Relaxed structures: MoTc on amorphous HfO2

The learned potential PET-MAD made the oxide and the electrode by melting and quenching. DFT then relaxed the atoms toward forces of 0.1 eV/Å.

A periodic stack of oxide and electrode (Hf42Mo41O84Tc40), relaxed in r2SCAN:
207
Lattice="10.5 0 0 0 10.5 0 0 0 26.1777" pbc="T T T"
Hf 5.723 3.877 0.042
Hf 4.159 9.936 0.072
Hf 1.253 1.214 0.33
Hf 8.298 1.218 0.35
Hf 2.511 4.362 0.665
Hf 1.112 8.529 0.734
O 10.012 2.237 0.874
O 6.815 2.442 1.044
O 10.28 10.084 0.962
O 0.413 4.806 1.13
O 6.821 5.239 1.136
O 8.001 7.781 1.216
O 2.321 10.222 1.312
O 4.363 3.81 1.467
O 1.945 2.609 1.834
O 7.699 10.484 1.828
O 4.929 9.944 1.904
Hf 8.997 5.958 1.964
O 2.623 7.83 1.964
O 0.039 7.537 2.134
O 8.694 3.983 2.423
O 2.536 5.062 2.629
Hf 8.965 9.049 2.654
Hf 0.269 3.533 2.907
O 5.089 1.888 3.141
Hf 6.742 3.486 3.134
Hf 3.254 9.606 3.197
Hf 6.312 0.26 3.344
Hf 3.513 3.122 3.353
Hf 1.592 6.664 3.426
O 8.338 6.985 3.546
O 10.407 5.402 3.63
O 2.509 0.799 3.946
O 10.209 10.076 3.98
O 7.404 1.912 4.119
O 5.042 4.21 4.216
O 7.729 9.514 4.199
O 10.001 2.353 4.302
O 2.316 8.334 4.383
O 1.841 3.371 4.479
O 4.939 9.666 4.453
O 7.609 4.516 4.785
Hf 0.859 1.01 5.07
O 10.263 7.695 5.18
Hf 8.996 6.076 5.277
O 1.835 6.044 5.388
O 5.972 6.748 5.676
Hf 8.498 2.798 5.798
Hf 9.133 9.382 5.822
Hf 5.66 4.791 6.181
Hf 5.299 8.535 6.165
O 9.181 0.93 6.312
O 9.931 4.435 6.281
Hf 1.529 7.889 6.325
O 0.775 9.886 6.372
O 6.546 2.933 6.492
Hf 1.663 4.324 6.544
O 3.361 8.802 6.636
O 7.19 9.156 6.611
O 1.42 2.21 6.666
O 3.742 4.607 6.797
Mo 7.485 7.147 7.481
Tc 9.476 5.303 8.28
Mo 8.968 0.928 8.385
Mo 6.887 2.813 8.47
Tc 0.561 9.9 8.512
Mo 1.696 1.981 8.63
Mo 9.681 7.747 8.628
Mo 3.308 8.561 8.604
Tc 7.215 9.658 8.589
Mo 3.769 5.406 8.792
Mo 5.238 0.754 8.988
Tc 1.66 6.776 8.961
Tc 5.297 7.342 9.007
Tc 6.83 5.068 9.171
Tc 1.324 4.072 9.581
Mo 9.178 3.423 9.93
Mo 3.113 0.246 10.016
Tc 4.234 3.239 9.975
Mo 7.744 7.485 10.372
Tc 7.149 1.136 10.524
Tc 8.968 9.753 10.648
Tc 0.482 1.087 10.699
Tc 0.974 8.757 10.768
Tc 10.437 6.303 10.916
Mo 5.692 9.055 10.98
Tc 3.424 7.903 11.21
Tc 5.373 5.895 11.259
Mo 6.654 3.554 11.399
Mo 2.479 5.441 11.506
Mo 2.437 2.538 11.686
Mo 4.892 1.098 11.852
Tc 8.282 5.399 11.906
Tc 0.164 3.771 12.04
Tc 8.973 1.711 12.115
Mo 2.414 10.305 12.422
Tc 4.364 3.792 12.745
Mo 9.164 7.872 12.742
Tc 7.348 10.131 12.838
Tc 6.6 7.311 13.018
Tc 10.268 10.121 13.045
Tc 1.479 7.821 13.137
Mo 6.55 2.136 13.524
Tc 3.986 6.474 13.512
Tc 4.737 9.188 13.458
Mo 8.847 3.77 13.78
Mo 0.164 5.854 13.793
Mo 0.803 1.899 13.865
Tc 6.268 4.951 14.009
Mo 2.326 4.316 14.153
Mo 3.632 1.489 14.286
Tc 8.829 1.076 14.749
Tc 1.853 10.036 14.832
Tc 7.383 8.892 14.984
Tc 8.344 6.002 15.202
Mo 2.56 7.372 15.34
Tc 10.008 8.737 15.351
Mo 6.075 0.727 15.552
Mo 4.876 3.344 15.625
Tc 5.553 7.132 15.56
Tc 10.38 3.634 15.896
Mo 4.125 9.529 15.93
Mo 7.635 3.18 16.096
Tc 2.269 2.587 16.294
Tc 0.317 0.817 16.505
Mo 0.304 6.499 16.469
Tc 3.215 5.28 16.74
Mo 6.257 5.176 17.052
Mo 8.115 7.541 17.118
Mo 8.246 10.46 17.088
Tc 1.921 9.178 17.332
Mo 3.873 0.859 17.727
Mo 6.095 9.257 17.732
Mo 4.283 7.332 17.84
Mo 6.21 1.886 17.877
Mo 9.271 2.482 17.916
Mo 9.167 5.081 17.87
Tc 1.186 4.335 18.017
Tc 4.054 3.457 18.158
Mo 10.045 9.024 18.168
Tc 1.84 6.932 18.433
Mo 1.466 1.644 18.584
O 7.212 5.375 18.927
O 8.757 7.534 19.138
O 0.14 5.541 19.572
O 4.816 6.967 19.82
O 6.415 9.295 19.83
O 3.11 0.901 19.901
O 8.821 3.362 19.875
O 6.74 1.524 19.987
Hf 6.861 7.179 20.004
Hf 6.714 3.702 20.06
O 4.597 3.751 20.221
Hf 1.978 9.632 20.15
O 10.302 9.416 20.262
Hf 5.13 0.334 20.515
O 1.823 7.507 20.58
Hf 8.272 10.087 20.633
Hf 10.151 7.31 20.708
O 0.936 2.128 20.834
Hf 2.99 2.84 20.951
Hf 10.357 4.042 20.987
O 3.853 9.196 21.038
O 6.487 5.608 21.314
O 8.112 8.209 21.419
Hf 3.733 7.245 21.467
O 1.85 4.491 21.711
O 9.57 5.75 21.902
O 4.43 1.674 21.997
O 7.002 3.25 22.095
O 6.694 0.054 22.164
O 9.185 0.619 22.197
O 1.581 10.204 22.165
Hf 0.56 1.366 22.708
O 10.428 8.042 22.662
O 9.79 2.98 22.835
O 4.042 5.453 22.972
O 5.236 7.838 22.983
O 2.374 2.498 23.144
Hf 6.142 4.852 23.079
O 2.58 7.514 23.186
Hf 7.944 1.939 23.279
Hf 6.541 9.317 23.743
Hf 2.246 4.512 23.751
Hf 9.467 6.685 23.839
Hf 1.302 8.942 23.759
Hf 4.206 1.875 24.034
O 7.724 5.549 23.953
O 0.35 5.181 24.161
O 5.994 2.886 24.312
O 7.943 8.048 24.438
O 5.034 0.044 24.465
O 0.77 0.416 24.605
Hf 4.04 7.09 24.594
O 7.693 0.381 24.767
O 8.5 2.786 25.075
O 3.789 3.637 25.12
O 5.5 5.673 25.109
O 0.264 7.909 25.187
O 1.335 3.224 25.444
O 2.789 8.705 25.4
O 2.653 5.859 25.475
Hf 9.966 4.05 25.632
O 5.466 8.272 25.639
O 3.225 1.165 25.707
Hf 7.115 6.842 25.901
O 9.046 5.886 25.975

A periodic stack of oxide and electrode (Hf42Mo41O84Tc40), relaxed in r2SCAN:
207
Lattice="10.5 0 0 0 10.5 0 0 0 25.9213" pbc="T T T"
O 6.982 1.264 0.06
O 1.421 6.282 0.088
O 9.898 0.371 0.23
Hf 3.034 2.013 0.259
O 4.017 3.852 0.313
O 4.472 8.671 0.542
Hf 6.274 3.134 0.641
Hf 5.593 10.39 0.615
O 8.181 3.783 0.796
Hf 5.816 7.101 1.032
O 3.902 6.327 1.052
O 7.117 9.018 1.101
O 9.707 8.405 1.245
O 1.782 8.651 1.211
O 9.93 5.486 1.272
O 4.835 1.769 1.46
O 7.677 6.398 1.684
O 2.481 0.5 1.759
Hf 0.313 10.158 1.825
Hf 0.207 3.738 1.866
O 2.256 3.014 1.954
Hf 0.709 6.952 2.002
O 5.703 4.452 2.292
Hf 3.577 4.654 2.272
O 0.122 1.678 2.526
O 7.128 2.321 2.671
O 1.467 5.132 2.718
Hf 8.155 8.217 2.738
O 5.226 10.155 2.664
O 9.008 10.236 2.857
O 5.809 7.608 2.959
Hf 3.283 9.303 3.021
Hf 7.495 4.67 3.156
O 2.258 7.526 3.329
O 9.272 3.656 3.436
Hf 5.442 1.463 3.54
Hf 2.211 1.694 3.566
O 9.929 7.441 3.613
Hf 8.769 1.565 3.662
O 3.978 3.02 3.8
O 1.367 10.107 3.851
O 3.977 5.607 3.981
O 7.684 6.377 4.17
O 3.715 0.541 4.379
O 7.638 8.853 4.609
O 6.981 0.975 4.797
O 3.98 8.507 4.822
O 1.092 2.519 4.889
O 6.595 4.067 5.015
Hf 5.918 7.735 5.007
Hf 2.831 6.867 5.18
O 9.536 0.7 5.424
Hf 4.626 4.276 5.47
Hf 9.14 7.034 5.501
O 1.08 7.79 5.817
Hf 0.61 9.815 5.83
O 2.477 4.915 6
Hf 0.696 4.014 6.068
O 9.537 5.169 6.133
O 4.78 6.367 6.123
O 4.472 2.352 6.303
Hf 7.706 10.168 6.282
O 7.302 7.102 6.44
O 5.76 9.479 6.41
O 9.358 8.841 6.494
O 2.277 0.068 6.587
Hf 4.226 0.403 6.718
Mo 7.586 3.866 7.015
Mo 9.254 1.846 7.164
Tc 1.544 7.638 7.968
Mo 4.604 3.357 8.179
Tc 4.548 6.478 8.17
Mo 2.411 5.167 8.35
Mo 6.876 1.923 8.42
Mo 9.798 5.441 8.393
Tc 7.357 7.121 8.376
Mo 9.674 8.103 8.436
Tc 0.432 2.854 8.476
Tc 1.576 0.238 8.563
Tc 6.239 9.459 8.759
Mo 6.66 4.81 9.126
Mo 9.219 0.41 9.152
Tc 2.692 2.537 9.428
Tc 4.526 0.608 9.515
Mo 3.27 8.141 9.65
Mo 8.548 3.181 10.086
Mo 1.113 6.779 10.401
Tc 5.796 7.02 10.367
Tc 0.42 9.197 10.373
Tc 0.789 4.386 10.467
Tc 3.716 5.194 10.548
Mo 5.364 2.898 10.699
Mo 8.669 6.117 10.715
Mo 8.108 8.758 10.657
Mo 7.114 0.752 10.824
Tc 2.539 0.107 10.945
Mo 0.404 1.682 10.915
Mo 5.206 9.242 11.308
Mo 6.603 5.027 11.947
Tc 2.521 2.889 11.963
Mo 4.403 1.022 12.445
Mo 9.836 4.305 12.434
Mo 2.295 8.596 12.513
Mo 9.792 9.754 12.507
Tc 4.297 6.843 12.556
Tc 10.218 7.201 12.6
Tc 9.238 1.837 12.712
Tc 1.932 5.613 12.775
Mo 7.118 7.793 12.778
Mo 6.934 2.619 12.972
Mo 4.452 4.076 13.139
Tc 1.408 0.703 13.314
Mo 7.242 10.388 13.283
Tc 8.192 5.598 13.875
Mo 1.022 3.258 14.011
Tc 4.937 9.042 13.99
Tc 5.398 1.187 14.708
Mo 5.716 6.693 14.726
Tc 3.144 2.112 14.763
Tc 8.728 8.007 14.813
Tc 0.587 8.783 14.776
Tc 9.5 0.608 14.902
Tc 2.999 10.069 14.937
Mo 2.764 7.28 14.955
Tc 9.165 3.501 15.145
Mo 6.267 4.09 15.057
Tc 0.282 5.933 15.06
Tc 3.337 4.822 15.235
Mo 7.03 9.532 15.811
Tc 1.084 0.797 16.226
Mo 7.366 1.585 16.18
Tc 8.118 5.77 16.494
Tc 1.693 3.341 16.629
Mo 4.758 2.76 16.806
Tc 4.574 8.741 16.768
Tc 9.416 9.775 16.914
Tc 1.906 8.779 17.024
Tc 9.666 2.215 17.129
Mo 5.029 5.783 17.099
Tc 2.111 6.049 17.157
Mo 10.274 7.427 17.231
Mo 3.321 0.75 17.49
Tc 10.234 4.689 17.497
Mo 7.015 7.678 17.468
Mo 7.365 3.724 17.586
Tc 5.631 0.151 17.825
Mo 3.31 4.15 18.291
Mo 3.541 7.297 18.605
O 10.226 6.435 19.048
Hf 1.069 2.252 19.322
O 2.538 0.872 19.373
O 7.553 7.74 19.434
O 7.237 4.057 19.519
Hf 8.331 5.869 19.658
O 5.878 10.377 19.788
O 2.075 3.918 20.088
O 9.97 2.188 20.38
O 4.562 2.806 20.548
Hf 1.21 5.964 20.538
Hf 4.178 0.729 20.559
O 3.26 6.722 20.638
O 9.276 9.906 20.84
Hf 7.268 9.232 20.85
O 9.752 5.285 21.076
Hf 6.198 3.837 21.195
O 7.202 5.628 21.474
O 3.469 9.584 21.605
O 1.062 7.566 21.723
O 5.754 8.117 21.816
Hf 9.143 1.202 21.863
O 2.509 1.614 21.903
O 7.247 0.386 21.979
Hf 3.014 3.511 21.967
O 7.625 2.879 22.192
O 8.373 8.029 22.225
Hf 3.808 7.711 22.34
O 4.728 4.624 22.406
O 1.511 4.867 22.355
Hf 10.247 8.847 22.394
O 4.868 1.052 22.585
Hf 8.992 4.442 22.685
O 0.327 0.288 22.799
O 10.089 2.844 23.145
Hf 6.942 7.008 23.2
Hf 3.136 0.275 23.381
Hf 6.517 1.155 23.826
O 7.506 5.151 23.855
O 2.925 8.798 23.943
O 8.625 0.805 24.002
O 5.111 6.918 24.002
O 2.921 3.439 24.058
O 2.946 6.128 24.105
O 9.922 5.342 24.281
O 9.962 8.695 24.31
O 5.869 3.059 24.508
Hf 4.709 4.827 24.47
Hf 1.37 4.874 24.459
Hf 0.002 1.49 24.582
O 6.546 9.748 24.567
O 1.882 0.914 24.868
O 4.33 0.74 25.077
O 7.714 7.428 25.075
Hf 8.48 9.43 25.381
Hf 2.882 7.636 25.634
O 0.733 3.186 25.765
Hf 8.392 5.585 25.782
O 6.166 5.31 25.882

A periodic stack of oxide and electrode (Hf42Mo41O84Tc40), relaxed in r2SCAN:
207
Lattice="10.5 0 0 0 10.5 0 0 0 26.3868" pbc="T T T"
O 2.936 1.205 0.064
O 4.664 9.291 0.13
Hf 1.252 10.494 0.316
O 9.555 0.131 0.419
O 7.478 5.388 0.368
Hf 7.609 3.419 0.544
Hf 4.484 5.481 0.515
O 9.165 7.199 0.469
O 7.275 8.903 0.466
O 3.035 7.037 0.637
O 5.631 1.381 1.09
Hf 3.774 2.65 1.143
Hf 0.767 7.044 1.099
O 9.623 2.863 1.335
O 5.473 6.965 1.52
Hf 7.465 7.206 1.635
O 1.753 3.151 1.868
O 2.164 9.04 1.866
Hf 4.139 8.494 2.013
O 4.368 4.51 2.238
O 0.879 0.548 2.256
Hf 9.478 1.132 2.338
O 7.314 3.005 2.505
O 0.583 5.634 2.602
O 10.249 8.11 2.659
O 7.75 0.265 2.858
O 4.845 10.099 3.002
Hf 5.998 1.407 3.091
O 4.093 2.213 3.132
O 7.926 5.813 3.343
O 6.938 8.205 3.351
Hf 0.909 3.765 3.66
Hf 1.205 9.466 3.659
O 3.645 7.987 3.9
O 9.54 2.462 3.951
Hf 10.027 6.686 4.147
Hf 4.303 4.048 4.204
O 9.933 10.393 4.276
Hf 8.071 3.886 4.365
O 2.434 4.838 4.494
O 6.1 3.079 4.641
Hf 7.928 9.624 4.615
O 9.961 4.771 4.775
O 1.187 7.596 4.843
O 2.5 10.432 4.832
O 4.874 5.899 4.887
O 6.259 0.489 4.956
Hf 6.737 6.833 4.961
Hf 4.461 9.688 5.026
O 1.221 2.404 5.195
O 8.673 7.767 5.168
Hf 2.935 6.686 5.472
O 7.414 5.169 5.826
O 6.159 8.593 5.827
Hf 9.84 1.513 5.924
O 3.935 2.969 5.969
O 8.08 2.604 6.215
O 3.563 8.396 6.366
O 8.521 10.481 6.358
Hf 2.452 1.412 6.503
Hf 5.827 1.975 6.5
O 4.346 0.544 6.562
O 0.705 0.543 7.015
Tc 3.574 3.854 7.813
Tc 7.282 5.203 7.792
Mo 6.126 8.556 7.987
Mo 8.022 10.072 8.226
Mo 3.243 8.184 8.271
Mo 8.044 3.05 8.422
Tc 2.415 5.906 8.489
Tc 1.297 3.522 8.784
Tc 9.761 5.184 8.833
Tc 0.319 1.358 8.919
Mo 8.017 7.337 8.907
Tc 5.509 3.319 9.131
Tc 5.176 6.426 9.086
Mo 0.537 7.401 9.117
Tc 6.174 0.797 9.436
Tc 3.332 1.545 9.43
Tc 2.055 9.846 9.793
Tc 9.798 9.283 10.015
Mo 8.569 1.029 10.326
Tc 4.536 9.645 10.308
Mo 6.886 5.446 10.749
Tc 3.017 7.346 10.729
Mo 9.65 3.601 10.78
Mo 3.91 4.739 10.796
Tc 1.85 2.735 11.091
Tc 7.07 8.567 11.059
Tc 6.787 2.859 11.229
Tc 1.249 5.342 11.151
Mo 9.186 6.646 11.178
Mo 4.317 1.926 11.71
Tc 0.876 8.215 11.72
Mo 0.498 0.594 11.753
Tc 5.149 7.169 11.903
Mo 6.389 0.303 12.239
Tc 3.313 9.606 12.458
Mo 8.854 9.309 12.687
Mo 8.696 1.649 12.872
Tc 5.289 4.656 12.966
Tc 0.085 3.403 13.127
Mo 8.182 4.394 13.076
Tc 2.734 6.873 13.203
Mo 10.485 6.242 13.317
Mo 2.674 4.288 13.363
Mo 7.434 6.77 13.395
Mo 2.161 1.551 13.525
Tc 5.82 8.872 13.79
Mo 6.35 2.465 13.989
Mo 1.14 9.129 14.058
Tc 4.543 0.582 14.314
Tc 10.204 0.72 14.699
Mo 4.699 6.405 14.743
Tc 9.195 8.437 15.017
Mo 7.52 0.271 15.174
Tc 4.023 3.111 15.218
Tc 3.374 8.657 15.209
Mo 0.894 3.355 15.419
Tc 8.69 2.888 15.529
Tc 6.499 4.69 15.552
Mo 8.895 5.591 15.576
Mo 0.842 6.857 15.601
Tc 6.908 7.779 15.792
Mo 2.474 0.691 15.935
Mo 2.764 5.319 16.317
Tc 6.142 2.143 16.733
Mo 5.389 9.953 16.668
Mo 0.717 9.237 16.829
Mo 0.039 1.254 17.209
Tc 4.773 7.18 17.289
Mo 10.483 4.78 17.449
Tc 8.254 9.511 17.428
Tc 2.135 3.102 17.505
Mo 4.861 4.413 17.532
Tc 7.496 6.293 17.727
Mo 2.414 7.198 17.879
Tc 8.204 1.414 17.971
Mo 4.002 1.689 18.026
Mo 9.629 7.553 18.015
Mo 3.193 9.638 17.986
Mo 7.754 3.948 18.113
Mo 6.283 8.762 18.694
Tc 10.376 3.053 19.029
O 4.492 4.652 19.716
O 2.19 6.588 19.832
Hf 2.557 4.625 19.928
O 9.976 7.93 19.883
O 4.118 1.805 20.05
Hf 6.107 5.742 20.04
O 8.117 1.148 20.133
O 3.109 9.622 20.082
O 7.007 3.747 20.16
Hf 9.127 9.896 20.23
Hf 6.162 1.634 20.421
O 1.495 2.853 20.497
Hf 1.42 8.336 20.527
O 5.856 10.046 20.462
O 0.577 10.3 20.698
Hf 2.356 0.991 20.889
O 9.684 3.808 20.902
O 5.219 7.172 21.327
O 7.399 5.876 21.693
O 8.31 8.907 21.723
Hf 4.481 9.1 21.675
O 2.143 4.782 22.039
Hf 8.048 3.84 22.066
O 0.383 7.55 22.109
O 3.801 0.463 22.343
O 6.458 2.377 22.325
O 2.526 8.651 22.265
Hf 0.557 3.43 22.398
Hf 8.939 7.168 22.404
O 1.608 1.642 22.724
O 9.288 2.365 23.036
O 4.793 4.761 22.981
O 9.499 5.125 23.085
Hf 5.895 6.423 23.233
O 5.03 8.4 23.591
Hf 1.054 8.476 23.79
Hf 2.892 4.936 23.931
O 7.142 4.478 23.996
O 7.603 7.067 24.112
Hf 3.028 1.122 24.152
O 3.657 2.997 24.178
Hf 5.685 3.014 24.154
O 10.256 10.06 24.194
O 1.182 3.944 24.293
O 9.861 7.432 24.314
O 2.302 6.913 24.353
O 5.071 0.964 24.593
Hf 9.245 1.338 24.712
O 7.799 10.251 24.705
O 2.506 9.699 24.816
O 4.783 6.262 25.03
Hf 8.938 5.608 25.083
Hf 3.8 8.097 25.155
O 0.676 1.658 25.531
O 7.324 1.983 25.505
O 9.236 3.615 25.506
Hf 9.008 8.9 25.638
Hf 6.221 0.104 25.979
O 0.658 8.616 26.13
O 0.304 5.548 26.208
O 5.414 3.664 26.273
O 2.869 4.318 26.283
Hf 0.758 3.589 26.384

A periodic stack of oxide and electrode (Hf42Mo41O84Tc40), relaxed in r2SCAN:
207
Lattice="10.5 0 0 0 10.5 0 0 0 25.8563" pbc="T T T"
Hf 8.663 9.598 0.092
Hf 5.529 7.002 0.268
Hf 3.365 9.522 0.311
O 1.229 5.864 0.647
O 10.095 8.198 0.709
O 2.125 0.68 0.905
O 7.028 8.721 0.892
O 7.314 0.956 0.971
O 6.884 5.728 1.208
O 4.659 0.48 1.328
O 2.549 3.607 1.333
O 3.958 5.923 1.265
O 5.522 3.142 1.38
O 9.231 4.813 1.442
O 10.479 2.573 1.514
O 2.109 8.464 1.583
O 4.628 8.336 1.71
O 9.655 10.436 1.725
Hf 0.731 4.48 2.034
Hf 8.687 1.688 2.391
Hf 6.112 9.85 2.42
Hf 4.326 4.171 2.484
Hf 0.193 8.746 2.574
Hf 3.123 7.204 2.783
Hf 2.981 1.036 2.951
Hf 7.805 5.401 2.966
O 8.942 7.144 3.057
O 2.364 5.266 3.29
O 1.488 10.214 3.288
O 8.138 3.451 3.441
O 7.345 0.649 3.48
O 5.579 5.3 3.55
O 4.38 10.327 3.703
O 3.868 2.773 3.812
O 1.299 7.496 3.836
O 10.291 4.809 3.852
O 6.694 8.752 4.079
O 9.711 1.523 4.207
O 9.728 9.379 4.371
O 4.173 7.544 4.469
O 1.931 1.688 4.689
Hf 8.373 7.82 4.858
Hf 9.514 3.31 5.121
Hf 1.164 5.885 5.089
O 7.378 6.02 5.084
Hf 0.963 10.491 5.227
Hf 8.124 0.348 5.348
Hf 5.241 6.025 5.541
Hf 4.682 9.317 5.517
Hf 2.965 3.206 5.757
O 0.946 3.855 5.825
O 3.072 5.412 5.8
O 2.686 9.654 5.828
O 9.861 6.618 5.934
O 6.129 0.259 5.962
O 7.799 2.309 5.965
O 5.133 3.977 6.125
O 8.257 9.104 6.448
O 9.928 0.529 6.482
O 5.759 7.854 6.548
O 3.835 1.664 6.652
Hf 5.836 2.155 6.745
Tc 8.135 5.785 7.172
Tc 8.267 3.636 7.607
Mo 2.844 6.014 7.823
Mo 0.235 6.895 7.788
Tc 10.23 9.28 7.894
Mo 2.594 9.463 7.912
Tc 0.769 3.88 7.999
Mo 0.24 1.478 8.058
Mo 7.11 8.663 8.094
Mo 5.526 4.832 8.246
Mo 4.551 7.925 8.295
Mo 2.967 1.389 8.524
Mo 5.252 0.001 9.241
Tc 3.454 3.846 9.213
Tc 6.351 2.24 9.351
Tc 8.106 0.086 9.482
Tc 9.58 5.161 9.534
Tc 7.009 6.179 9.63
Mo 8.986 7.889 9.628
Mo 9.125 2.518 9.673
Mo 1.638 7.973 9.796
Mo 0.544 10.49 10.025
Tc 1.504 5.456 10.053
Mo 4.312 6.56 10.55
Mo 1.403 2.722 10.584
Tc 6.237 8.721 10.683
Mo 5.772 4.154 10.913
Mo 3.417 9.49 10.943
Tc 4.224 1.923 11.059
Mo 8.275 4.214 11.542
Tc 10.019 6.737 11.717
Tc 8.741 9.423 11.653
Tc 7.051 1.269 11.787
Tc 3.07 4.206 11.789
Mo 9.818 1.405 11.876
Mo 7.243 6.918 12.134
Tc 0.687 9.08 12.189
Tc 2.133 0.786 12.34
Tc 2.441 6.842 12.312
Mo 0.211 4.558 12.56
Tc 4.832 8.232 12.846
Mo 4.709 0.421 13.135
Mo 4.962 5.546 13.134
Mo 6.187 3.049 13.399
Mo 7.068 9.665 13.513
Mo 1.072 2.533 13.821
Tc 3.7 2.729 13.789
Mo 8.896 2.684 13.806
Tc 9.087 8.112 13.899
Mo 2.557 9.106 13.976
Mo 7.91 5.266 14.133
Mo 10.158 10.478 14.218
Tc 2.413 4.941 14.27
Mo 0.768 6.926 14.305
Tc 6.28 7.276 14.768
Tc 3.641 7.165 15.15
Tc 2.547 0.688 15.255
Tc 7.407 0.98 15.254
Tc 5.012 9.696 15.42
Tc 10.36 4.594 15.546
Mo 5.098 4.725 15.559
Mo 5.058 1.982 15.844
Tc 7.611 3.461 15.998
Tc 9.091 6.808 15.999
Tc 9.979 2.029 16.112
Mo 2.077 3.072 16.211
Tc 7.778 9.009 16.152
Mo 0.615 9.082 16.172
Tc 2.276 5.647 16.724
Tc 7.06 6.008 16.888
Mo 3.048 8.63 17.226
Mo 9.273 10.485 17.281
Tc 0.443 6.878 17.457
Tc 5.656 8.413 17.465
Tc 1.587 0.857 17.601
Tc 4.529 6.059 17.623
Mo 6.63 0.554 17.705
Mo 4.058 0.614 17.76
Mo 8.962 4.527 17.772
Mo 5.939 3.569 17.966
Tc 3.625 3.538 18.057
O 0.287 7.486 19.341
Hf 0.848 9.448 19.282
O 2.715 8.551 19.381
O 0.63 1.641 19.493
O 8.826 3.307 19.468
O 9.317 10.028 19.545
O 7.258 0.989 19.728
Hf 6.403 6.233 19.679
O 4.106 0.486 19.829
O 6.448 8.287 19.831
O 8.477 5.81 19.911
O 6.236 3.978 20.028
O 3.567 3.18 20.095
Hf 9.302 1.534 20.239
Hf 4.455 8.859 20.245
Hf 2.4 1.535 20.441
Hf 5.567 1.925 20.604
O 4.494 6.704 20.585
Hf 3.267 5.113 20.695
Hf 10.311 6.638 21.01
Hf 7.704 9.527 20.962
O 1.429 10.289 21.137
Hf 8.049 4.202 21.169
O 1.334 5.251 21.229
O 5.87 10.342 21.431
O 8.812 7.925 21.497
O 9.459 2.837 21.946
O 8.64 0.496 22.034
O 4.083 1.503 22.067
O 1.681 2.688 22.135
O 6.784 5.612 22.125
O 6.794 2.782 22.222
O 9.395 5.357 22.345
O 3.691 9.062 22.277
O 4.068 4.424 22.358
O 0.696 7.72 22.617
O 6.784 8.552 22.903
Hf 1.81 9.344 22.881
Hf 0.474 4.061 23.038
Hf 8.12 7.099 23.255
Hf 5.341 9.857 23.378
Hf 8.269 1.875 23.55
Hf 3.038 2.028 23.607
Hf 5.608 4.627 23.562
O 1.567 0.603 23.968
O 1.534 5.551 24.043
O 6.704 0.679 24.239
O 9.167 8.516 24.309
O 9.506 3.376 24.462
O 6.859 6.127 24.616
O 4.121 0.558 24.686
O 1.599 3.135 24.746
O 4.285 3.208 24.746
O 4.429 5.825 24.725
O 9.381 6.055 24.691
O 6.933 3.337 24.799
O 2.032 8.605 24.813
O 9.441 0.782 24.967
Hf 0.484 7.232 24.976
O 4.847 8.599 24.985
Hf 2.809 4.822 25.477
Hf 8.224 4.786 25.605
Hf 0.654 1.57 25.717
Hf 5.635 1.767 25.806
